Relaxed structures from a DFT study of Cu substituting for Al at the coincidence interface of Al3Sc(111) with Ta-terminated WC-type TaN(0001)

They can include metastable forms and reference structures, such as a clean host or a free molecule. Learned potentials proposed many of the starting structures, and made any amorphous part.

A periodic cell (Al53CuN36Sc18Ta48), relaxed in r2SCAN with the first 36 atoms held:
156
Lattice="8.6688 5.0049 0 -8.6688 5.0049 0 -2.8896 1.6683 25.4146" pbc="T T T"
N -4.333 2.505 21.137
N -1.443 2.498 21.141
N -8.674 5.012 21.141
N -5.771 5.012 21.141
N -2.895 5.012 21.141
N 0.008 5.012 21.141
N 2.885 5.012 21.141
N -7.223 7.51 21.137
N -4.333 7.503 21.141
N -1.443 7.51 21.137
N 1.446 7.503 21.141
N -2.881 10.017 21.141
Ta -5.78 3.341 22.597
Ta -2.886 3.341 22.597
Ta -0.001 3.341 22.597
Ta -10.112 5.842 22.645
Ta -7.223 5.839 22.597
Ta -4.333 5.842 22.645
Ta -1.443 5.839 22.597
Ta 1.446 5.842 22.645
Ta 4.336 5.839 22.597
Ta -5.775 8.346 22.597
Ta -2.89 8.346 22.597
Ta 0.004 8.346 22.597
Al -1.443 2.571 24.921
Al -8.611 4.975 24.921
Al -5.834 4.975 24.921
Al -2.831 4.975 24.921
Al -0.055 4.975 24.921
Al 2.948 4.975 24.921
Al -4.333 7.576 24.921
Al 1.446 7.576 24.921
Al -2.945 9.98 24.921
Sc -4.333 2.505 25.113
Sc -7.223 7.51 25.113
Sc -1.443 7.51 25.113
Al -2.909 1.682 1.985
Al 0.019 1.682 1.991
Al -4.334 4.149 1.985
Sc -7.224 4.173 1.96
Sc -1.445 4.173 1.957
Al 1.445 4.15 1.99
Sc 4.335 4.174 1.96
Al -5.798 6.688 1.989
Al -2.869 6.688 1.985
Al -0.018 6.689 1.985
Al 2.907 6.685 1.989
Al -1.444 9.158 1.988
Sc -4.336 2.506 4.337
Sc 1.448 2.504 4.346
Sc -1.445 7.513 4.337
Al -1.443 2.511 4.357
Al -8.659 5.008 4.368
Al -5.786 5.005 4.362
Al -2.881 5.004 4.351
Al -0.003 5.006 4.359
Al 2.895 5.001 4.368
Al 5.778 5.009 4.358
Al -4.335 7.519 4.36
Al 1.445 7.513 4.357
Sc -1.441 0.842 6.718
Al -2.894 3.346 6.722
Al -0.013 3.349 6.71
Al -5.781 3.35 6.727
Sc -4.323 5.839 6.688
Al -1.45 5.848 6.721
Sc 1.444 5.841 6.718
Al 4.332 5.838 6.718
Al -2.897 8.344 6.727
Al 0.004 8.352 6.72
Al 2.888 3.307 6.774
Al -7.194 5.865 6.772
Cu -5.796 6.689 9.015
Al -2.868 1.679 9.069
Al 0.034 1.676 9.062
Sc -1.457 4.187 9.106
Al 1.462 4.152 9.065
Sc 4.34 4.199 9.114
Al -4.38 4.277 9.09
Al -2.993 6.675 9.084
Al 0.006 6.662 9.068
Al 2.871 6.675 9.07
Al -1.449 9.206 9.074
Sc 1.431 9.17 9.115
Sc -4.333 2.519 11.349
Sc -1.452 7.509 11.35
Sc 1.451 2.506 11.355
Al -1.44 2.544 11.576
Al -8.636 4.995 11.576
Al -5.802 5.007 11.553
Al -2.855 4.992 11.583
Al -0.027 4.991 11.575
Al 2.921 4.992 11.575
Al 5.751 4.993 11.579
Al -4.341 7.536 11.552
Al 1.447 7.549 11.58
Ta -10.111 5.843 13.823
Ta -4.334 5.844 13.818
Ta 1.447 5.842 13.823
Ta -5.778 3.342 13.91
Ta -2.886 3.341 13.914
Ta 0.004 3.34 13.91
Ta -7.22 5.842 13.911
Ta -1.442 5.842 13.914
Ta 4.336 5.844 13.914
Ta -5.775 8.345 13.91
Ta -2.888 8.346 13.91
Ta 0.001 8.346 13.914
N -4.333 2.507 15.375
N -1.442 2.502 15.358
N -8.671 5.011 15.357
N -5.773 5.011 15.357
N -2.891 5.011 15.357
N 0.006 5.01 15.358
N 2.888 5.011 15.357
N -7.22 7.51 15.374
N -4.332 7.506 15.357
N -1.443 7.511 15.375
N 1.446 7.506 15.357
N -2.884 10.017 15.357
Ta -5.777 3.34 16.799
Ta -2.888 3.34 16.799
Ta 0.003 3.34 16.799
Ta -10.111 5.843 16.79
Ta -7.222 5.843 16.799
Ta -4.332 5.843 16.789
Ta -1.443 5.843 16.799
Ta 1.447 5.842 16.79
Ta 4.337 5.843 16.799
Ta -5.777 8.345 16.799
Ta -2.887 8.345 16.799
Ta 0.002 8.345 16.799
N -1.442 2.503 18.25
N -8.669 5.01 18.25
N -5.774 5.01 18.25
N -2.89 5.01 18.25
N 2.889 5.01 18.25
N -4.332 7.508 18.25
N 1.447 7.508 18.25
N -2.885 10.015 18.25
N -4.333 2.506 18.252
N 0.005 5.01 18.25
N -7.222 7.511 18.252
N -1.443 7.511 18.252
Ta -5.778 3.34 19.701
Ta -2.888 3.34 19.701
Ta 0.002 3.34 19.701
Ta -10.112 5.842 19.706
Ta -7.222 5.842 19.701
Ta -4.333 5.843 19.705
Ta -1.443 5.842 19.701
Ta 1.447 5.842 19.706
Ta 4.336 5.842 19.701
Ta -5.777 8.345 19.701
Ta -2.888 8.345 19.701
Ta 0.002 8.345 19.701

A periodic cell (Al53CuN36Sc18Ta48), relaxed in r2SCAN with the first 36 atoms held:
156
Lattice="8.6688 5.0049 0 -8.6688 5.0049 0 -2.8896 1.6683 25.4146" pbc="T T T"
N -4.333 2.505 21.137
N -1.443 2.498 21.141
N -8.674 5.012 21.141
N -5.771 5.012 21.141
N -2.895 5.012 21.141
N 0.008 5.012 21.141
N 2.885 5.012 21.141
N -7.223 7.51 21.137
N -4.333 7.503 21.141
N -1.443 7.51 21.137
N 1.446 7.503 21.141
N -2.881 10.017 21.141
Ta -5.78 3.341 22.597
Ta -2.886 3.341 22.597
Ta -0.001 3.341 22.597
Ta -10.112 5.842 22.645
Ta -7.223 5.839 22.597
Ta -4.333 5.842 22.645
Ta -1.443 5.839 22.597
Ta 1.446 5.842 22.645
Ta 4.336 5.839 22.597
Ta -5.775 8.346 22.597
Ta -2.89 8.346 22.597
Ta 0.004 8.346 22.597
Al -1.443 2.571 24.921
Al -8.611 4.975 24.921
Al -5.834 4.975 24.921
Al -2.831 4.975 24.921
Al -0.055 4.975 24.921
Al 2.948 4.975 24.921
Al -4.333 7.576 24.921
Al 1.446 7.576 24.921
Al -2.945 9.98 24.921
Sc -4.333 2.505 25.113
Sc -7.223 7.51 25.113
Sc -1.443 7.51 25.113
Al -2.906 1.682 1.986
Al 0.02 1.681 1.985
Al -4.333 4.15 1.986
Sc -7.223 4.173 1.958
Sc -1.443 4.173 1.956
Al 1.446 4.15 1.984
Sc 4.336 4.173 1.957
Al -5.795 6.687 1.986
Al -2.869 6.686 1.987
Al -0.016 6.687 1.986
Al 2.911 6.687 1.985
Al -1.443 9.154 1.986
Sc -4.331 2.506 4.336
Sc 1.448 2.505 4.333
Sc -1.443 7.509 4.337
Al -1.442 2.51 4.356
Al -8.662 5.004 4.357
Al -5.781 5.005 4.358
Al -2.883 5.006 4.357
Al -0.001 5.005 4.357
Al 2.898 5.006 4.356
Al 5.776 5.004 4.359
Al -4.332 7.516 4.357
Al 1.448 7.517 4.357
Sc -1.442 0.836 6.717
Al -5.77 3.343 6.726
Al -2.887 3.342 6.727
Al 0.004 3.339 6.719
Al 2.896 3.341 6.717
Al -7.219 5.84 6.716
Sc -4.331 5.843 6.719
Al -1.443 5.843 6.726
Sc 1.45 5.845 6.717
Al 4.339 5.84 6.717
Al -2.886 8.339 6.727
Al 0.007 8.346 6.716
Al -2.877 1.669 9.073
Al -0.009 1.665 9.074
Sc -7.217 4.175 9.11
Al -4.311 4.22 9.12
Sc -1.435 4.172 9.106
Al 1.448 4.194 9.077
Sc 4.34 4.174 9.11
Al -2.912 6.64 9.117
Al -5.761 6.669 9.072
Al 0.012 6.67 9.073
Al 2.883 6.672 9.076
Al -1.44 9.195 9.079
Sc 1.457 2.503 11.361
Sc -1.437 7.519 11.366
Sc 4.335 7.506 11.366
Al -1.465 2.604 11.583
Al -8.624 4.996 11.585
Al -5.744 4.991 11.574
Cu -2.87 5.001 11.556
Al -0.091 4.982 11.582
Al 2.926 4.982 11.585
Al 5.751 4.987 11.583
Al -4.298 7.493 11.573
Al 1.453 7.551 11.583
Ta -10.111 5.847 13.82
Ta -4.331 5.843 13.832
Ta 1.444 5.84 13.82
Ta -5.781 3.341 13.916
Ta 0.008 3.338 13.915
Ta -2.888 3.352 13.904
Ta -7.218 5.838 13.914
Ta -1.453 5.838 13.904
Ta 4.337 5.847 13.915
Ta -5.77 8.345 13.914
Ta -2.89 8.349 13.916
Ta 0 8.343 13.915
N -4.331 2.509 15.375
N -1.444 2.504 15.355
N -8.671 5.011 15.358
N -5.774 5.009 15.364
N -2.894 5.012 15.359
N 0.004 5.011 15.356
N 2.887 5.011 15.358
N -7.22 7.509 15.378
N -4.331 7.509 15.364
N -1.445 7.508 15.375
N 1.445 7.505 15.361
N -2.883 10.019 15.361
Ta -5.777 3.34 16.8
Ta -2.888 3.34 16.797
Ta 0.002 3.34 16.799
Ta -10.112 5.843 16.789
Ta -7.222 5.843 16.8
Ta -4.333 5.843 16.791
Ta -1.443 5.843 16.797
Ta 1.446 5.842 16.789
Ta 4.337 5.844 16.8
Ta -5.778 8.345 16.8
Ta -2.887 8.346 16.8
Ta 0.001 8.344 16.799
N -4.332 2.506 18.253
N -1.443 2.503 18.25
N -8.67 5.01 18.251
N -5.775 5.01 18.252
N -2.89 5.01 18.25
N 0.004 5.01 18.25
N 2.889 5.01 18.251
N -7.222 7.511 18.253
N -4.332 7.508 18.252
N -1.443 7.511 18.253
N 1.446 7.507 18.251
N -2.885 10.016 18.251
Ta -5.778 3.34 19.701
Ta -2.888 3.34 19.701
Ta 0.002 3.34 19.701
Ta -10.112 5.843 19.706
Ta -7.222 5.842 19.701
Ta -4.333 5.843 19.706
Ta -1.443 5.842 19.701
Ta 1.446 5.842 19.706
Ta 4.336 5.843 19.701
Ta -5.778 8.345 19.701
Ta -2.888 8.345 19.701
Ta 0.002 8.345 19.701

A slab (Al53CuN36Sc18Ta48), relaxed in r2SCAN with the first 36 atoms held:
156
Lattice="8.6688 5.0049 0 -8.6688 5.0049 0 0 0 36.1" pbc="T T F"
N -0.005 0.007 13.74
N -4.333 2.506 13.737
N -1.443 2.498 13.74
N 1.446 2.506 13.737
N -5.771 5.012 13.74
N -2.895 5.012 13.74
N 0.008 5.012 13.74
N 2.885 5.012 13.74
N 5.788 5.012 13.74
N -4.333 7.503 13.74
N -1.443 7.511 13.737
N 1.446 7.503 13.74
Ta -1.443 0.837 15.244
Ta 1.446 0.835 15.197
Ta -5.78 3.341 15.197
Ta -2.886 3.341 15.197
Ta -0.001 3.341 15.197
Ta 2.894 3.341 15.197
Ta 5.779 3.341 15.197
Ta -4.333 5.842 15.244
Ta -1.443 5.84 15.197
Ta 1.447 5.842 15.244
Ta 4.336 5.84 15.197
Ta 0.004 8.346 15.197
Al -1.443 2.571 17.52
Al 4.336 2.571 17.52
Al -8.611 4.976 17.52
Al -5.834 4.976 17.52
Al -2.831 4.976 17.52
Al -0.055 4.976 17.52
Al 2.948 4.976 17.52
Al 5.724 4.976 17.52
Al 1.446 7.576 17.52
Sc -4.333 2.506 17.713
Sc 1.446 2.506 17.713
Sc -1.443 7.511 17.713
Ta -1.444 0.838 6.499
Ta 1.446 0.838 6.499
Ta -5.778 3.34 6.499
Ta -2.888 3.34 6.499
Ta 0.001 3.34 6.499
Ta 2.891 3.34 6.499
Ta 5.78 3.34 6.499
Ta -4.333 5.843 6.499
Ta -1.444 5.843 6.499
Ta 1.446 5.843 6.499
Ta 4.336 5.843 6.499
Ta 0.001 8.345 6.499
N 0.001 0.004 7.973
N -4.333 2.506 7.973
N -1.443 2.506 7.973
N 1.446 2.506 7.973
N 4.336 2.506 7.973
N -5.778 5.009 7.973
N -2.888 5.009 7.973
N 0.001 5.009 7.973
N 2.891 5.009 7.973
N 5.781 5.009 7.973
N -1.443 7.511 7.973
N 1.446 7.511 7.973
Ta -1.443 0.838 9.396
Ta 1.446 0.838 9.396
Ta -5.778 3.34 9.396
Ta -2.888 3.34 9.396
Ta 0.001 3.34 9.396
Ta 2.891 3.34 9.396
Ta 5.781 3.34 9.396
Ta -4.333 5.843 9.396
Ta -1.443 5.843 9.396
Ta 1.446 5.843 9.396
Ta 4.336 5.843 9.396
Ta 0.001 8.345 9.396
N 0 0.004 10.851
N -4.333 2.506 10.851
N -1.443 2.505 10.851
N 1.446 2.506 10.851
N 4.336 2.505 10.851
N -5.777 5.009 10.851
N -2.889 5.009 10.851
N 0.002 5.009 10.851
N 2.89 5.009 10.852
N 5.782 5.009 10.851
N -1.443 7.511 10.851
N 1.446 7.51 10.851
Ta -1.443 0.838 12.307
Ta 1.446 0.838 12.301
Ta -5.778 3.34 12.302
Ta -2.888 3.34 12.301
Ta 0.002 3.34 12.302
Ta 2.891 3.34 12.301
Ta 5.781 3.34 12.302
Ta -4.333 5.843 12.307
Ta -1.443 5.843 12.301
Ta 1.446 5.843 12.307
Ta 4.336 5.843 12.301
Ta 0.001 8.345 12.301
Sc -1.444 0.837 19.965
Al -5.796 3.35 20.002
Al -2.87 3.351 20.005
Al -0.017 3.351 20.004
Al 2.911 3.352 20
Al 5.764 3.351 20.003
Al -7.222 5.816 19.998
Sc -4.332 5.841 19.961
Al -1.443 5.819 20.003
Sc 1.447 5.842 19.965
Al 4.337 5.821 20.002
Al 0.017 8.354 20.005
Al -2.882 1.674 22.378
Al -0.006 1.672 22.372
Sc -7.227 4.177 22.35
Al -4.334 4.18 22.369
Sc -1.441 4.173 22.361
Al 1.443 4.184 22.372
Sc 4.332 4.177 22.35
Al 7.223 4.178 22.367
Al -5.771 6.674 22.362
Al -2.891 6.677 22.369
Al 0.004 6.672 22.378
Al 2.888 6.68 22.369
Al -0.006 0.016 24.734
Sc -4.332 2.514 24.739
Sc 1.454 2.504 24.706
Al 4.331 2.513 24.726
Al -5.785 5.011 24.726
Al -2.901 5.018 24.724
Al 2.878 5.012 24.734
Al 5.774 5.012 24.729
Sc -1.447 7.51 24.739
Al 1.441 7.516 24.727
Al -1.421 2.533 24.784
Al -0.01 4.977 24.785
Al 1.4 0.943 27.118
Al -5.751 3.349 27.118
Al -2.873 3.34 27.122
Cu -0.006 3.348 27.105
Al 2.784 3.335 27.119
Al -1.433 5.837 27.122
Sc 7.2 5.833 27.074
Sc -4.353 5.859 27.06
Sc 1.446 5.877 27.075
Al 4.324 5.888 27.114
Al -2.881 8.325 27.118
Al -0.04 8.338 27.116
Sc -7.245 4.203 29.384
Sc -1.467 4.193 29.444
Sc 4.304 4.188 29.384
Al 0.01 1.742 29.488
Al 1.398 4.143 29.494
Al -2.941 1.707 29.561
Al 2.861 1.696 29.573
Al -4.359 4.165 29.575
Al 7.194 4.157 29.563
Al -2.886 6.712 29.571
Al -0.049 6.712 29.56
Al 2.893 6.721 29.562

A slab (Al53CuN36Sc18Ta48), relaxed in r2SCAN with the first 36 atoms held:
156
Lattice="8.6688 5.0049 0 -8.6688 5.0049 0 0 0 36.1" pbc="T T F"
N -0.005 0.007 13.74
N -4.333 2.506 13.737
N -1.443 2.498 13.74
N 1.446 2.506 13.737
N -5.771 5.012 13.74
N -2.895 5.012 13.74
N 0.008 5.012 13.74
N 2.885 5.012 13.74
N 5.788 5.012 13.74
N -4.333 7.503 13.74
N -1.443 7.511 13.737
N 1.446 7.503 13.74
Ta -1.443 0.837 15.244
Ta 1.446 0.835 15.197
Ta -5.78 3.341 15.197
Ta -2.886 3.341 15.197
Ta -0.001 3.341 15.197
Ta 2.894 3.341 15.197
Ta 5.779 3.341 15.197
Ta -4.333 5.842 15.244
Ta -1.443 5.84 15.197
Ta 1.447 5.842 15.244
Ta 4.336 5.84 15.197
Ta 0.004 8.346 15.197
Al -1.443 2.571 17.52
Al 4.336 2.571 17.52
Al -8.611 4.976 17.52
Al -5.834 4.976 17.52
Al -2.831 4.976 17.52
Al -0.055 4.976 17.52
Al 2.948 4.976 17.52
Al 5.724 4.976 17.52
Al 1.446 7.576 17.52
Sc -4.333 2.506 17.713
Sc 1.446 2.506 17.713
Sc -1.443 7.511 17.713
Ta -1.444 0.838 6.499
Ta 1.446 0.838 6.499
Ta -5.778 3.34 6.499
Ta -2.888 3.34 6.499
Ta 0.001 3.34 6.499
Ta 2.891 3.34 6.499
Ta 5.78 3.34 6.499
Ta -4.333 5.843 6.499
Ta -1.444 5.843 6.499
Ta 1.446 5.843 6.499
Ta 4.336 5.843 6.499
Ta 0.001 8.345 6.499
N 0.001 0.004 7.973
N -4.333 2.506 7.973
N -1.443 2.506 7.973
N 1.446 2.506 7.973
N 4.336 2.506 7.973
N -5.778 5.009 7.973
N -2.888 5.009 7.973
N 0.001 5.009 7.973
N 2.891 5.009 7.973
N 5.781 5.009 7.973
N -1.443 7.511 7.973
N 1.446 7.511 7.973
Ta -1.443 0.838 9.396
Ta 1.446 0.838 9.396
Ta -5.778 3.34 9.396
Ta -2.888 3.34 9.396
Ta 0.001 3.34 9.396
Ta 2.891 3.34 9.396
Ta 5.781 3.34 9.396
Ta -4.333 5.843 9.396
Ta -1.444 5.843 9.396
Ta 1.446 5.843 9.396
Ta 4.336 5.843 9.396
Ta 0.001 8.345 9.396
N 0 0.004 10.852
N -4.333 2.506 10.851
N -1.443 2.505 10.851
N 1.446 2.506 10.851
N 4.336 2.505 10.851
N -5.777 5.009 10.851
N -2.889 5.009 10.851
N 0.002 5.009 10.851
N 2.89 5.009 10.852
N 5.782 5.009 10.851
N -1.443 7.511 10.851
N 1.446 7.51 10.851
Ta -1.443 0.838 12.307
Ta 1.446 0.838 12.301
Ta -5.778 3.34 12.302
Ta -2.888 3.34 12.301
Ta 0.001 3.34 12.302
Ta 2.891 3.34 12.302
Ta 5.781 3.34 12.302
Ta -4.333 5.843 12.307
Ta -1.444 5.843 12.301
Ta 1.446 5.843 12.307
Ta 4.336 5.843 12.301
Ta 0.001 8.345 12.301
Sc -1.444 0.837 19.962
Al -5.796 3.351 20.002
Al -2.87 3.351 20.003
Al -0.017 3.351 20.003
Al 2.908 3.352 20.001
Al 5.763 3.35 20.003
Al -7.224 5.819 19.999
Sc -4.333 5.842 19.967
Al -1.443 5.819 20
Sc 1.447 5.843 19.961
Al 4.335 5.818 20
Al 0.019 8.357 20.001
Al -2.889 1.671 22.369
Al -0.005 1.671 22.369
Al 2.891 1.672 22.372
Sc -7.223 4.178 22.35
Al -4.336 4.181 22.372
Sc -1.448 4.177 22.352
Al 1.445 4.181 22.368
Sc 4.333 4.172 22.351
Al 7.223 4.181 22.369
Al -2.895 6.678 22.373
Al 0.002 6.679 22.368
Al 2.886 6.677 22.369
Al -0.002 0.006 24.727
Sc -4.339 2.507 24.742
Al -1.452 2.506 24.722
Sc 1.44 2.512 24.739
Al 4.333 2.51 24.737
Al -5.78 5.012 24.736
Al -2.889 5.011 24.742
Al -0.002 5.019 24.722
Al 2.89 5.013 24.727
Al 5.774 5.009 24.728
Sc -1.445 7.519 24.742
Al 1.444 7.519 24.729
Sc -1.455 0.843 27.062
Al 1.424 0.86 27.121
Al -5.764 3.328 27.128
Al -2.915 3.326 27.12
Al 0.006 3.339 27.11
Al 2.866 3.352 27.122
Sc -4.346 5.853 27.104
Al -1.442 5.881 27.12
Sc 1.439 5.855 27.063
Al 4.328 5.879 27.144
Al -2.868 8.343 27.128
Al -0.029 8.339 27.145
Cu 2.685 1.796 29.155
Sc -7.209 4.188 29.443
Sc -1.434 4.174 29.404
Sc 4.335 4.163 29.443
Al 0.045 1.702 29.534
Al -4.304 4.098 29.501
Al 1.446 4.127 29.535
Al -2.803 6.698 29.502
Al -2.899 1.674 29.593
Al -0.002 6.691 29.591
Al 2.913 6.676 29.61
Al -1.427 9.167 29.607
